Relaxed structures: In0.1875Al0.125Ga0.6875As/In0.125Al0.875As0.8125P0.1875 on GaAs(001)

Each layer is strained to the substrate's lattice, and an alloy is one quasirandom cell.

A superlattice of the two layers (Al22As43Ga17In9P5), relaxed in r2SCAN:
96
Lattice="7.9917 0 0 0 7.9917 0 0 0 34.5425" pbc="T T T"
Ga 0.033 4.022 0.742
Ga 3.97 4.057 0.786
In 3.985 7.919 0.76
In 0.017 7.959 0.784
As 1.978 4.035 2.223
As 6.019 4.011 2.165
As 2.007 7.97 2.413
As 5.99 7.984 2.379
Ga 1.987 2.054 3.682
Ga 6.008 2.057 3.67
Ga 1.975 5.948 3.741
Ga 6.018 5.94 3.69
As 7.99 2.01 5.128
As 4 2.106 5.054
As 4.008 5.892 5.071
As 7.978 5.986 5.163
In 3.999 0.006 6.574
Al 7.987 0.007 6.576
Ga 3.999 3.996 6.563
Ga 7.989 3.991 6.559
As 1.996 3.986 7.965
As 5.996 3.992 7.968
As 1.898 0 8.1
As 6.091 0.003 8.104
Al 1.978 2.04 9.441
Ga 6.011 2.047 9.443
Ga 1.978 5.938 9.437
Ga 6.011 5.944 9.439
As 3.995 2.083 10.813
As 3.996 5.913 10.822
As 7.99 2.111 10.865
As 7.988 5.886 10.87
Ga 4.001 3.992 12.319
In 3.998 0.007 12.362
In 7.982 0.006 12.37
Ga 7.981 3.994 12.395
As 2.024 3.985 13.769
As 5.959 3.994 13.804
As 1.997 0.015 13.98
As 5.986 0.005 13.999
Ga 2.016 5.939 15.244
Ga 5.966 2.046 15.316
Ga 2.013 2.058 15.296
Ga 5.959 5.948 15.3
As 0.019 5.874 16.623
As 0.003 2.114 16.685
As 3.957 5.978 16.724
As 3.979 2.015 16.767
In 0.062 7.963 18.149
Al 0.02 4.025 18.178
Al 3.974 4.015 18.167
Al 3.927 7.975 18.157
As 5.988 4.113 19.538
As 2.005 4.008 19.621
As 5.892 7.881 19.569
P 2.1 7.982 19.669
Al 2.021 1.963 20.994
In 5.985 2.001 21.036
Al 2.057 6.029 21.036
Al 5.938 5.998 21.083
As 0.016 6.012 22.425
As 0.118 1.982 22.51
As 3.887 1.991 22.535
P 3.981 6.002 22.453
Al 3.976 4.053 23.823
Al 0.025 4.015 23.855
Al 3.945 7.935 23.867
Al 0.057 7.973 23.9
As 5.977 4.002 25.235
As 5.988 7.985 25.243
As 2.019 4.014 25.262
P 2.009 7.976 25.262
Al 2.021 1.958 26.615
Al 2.014 6.035 26.621
Al 5.971 1.994 26.659
Al 5.975 5.997 26.664
As 0.016 2.057 28.015
As 0.023 5.931 27.993
As 3.979 1.964 28.098
As 3.968 6.026 28.078
Al 0.036 4.013 29.465
Al 3.968 4.006 29.451
In 0.056 7.972 29.586
Al 3.939 7.977 29.565
As 5.99 4.104 30.803
As 2.012 4 30.917
As 5.883 7.887 31.008
P 2.115 7.983 31.087
Al 2.033 2.005 32.358
In 5.979 2.065 32.394
Al 5.931 5.923 32.423
Al 2.069 5.978 32.391
As 0.011 5.907 33.737
As 0.118 2.077 33.842
P 3.991 5.873 33.798
As 3.892 2.102 33.902
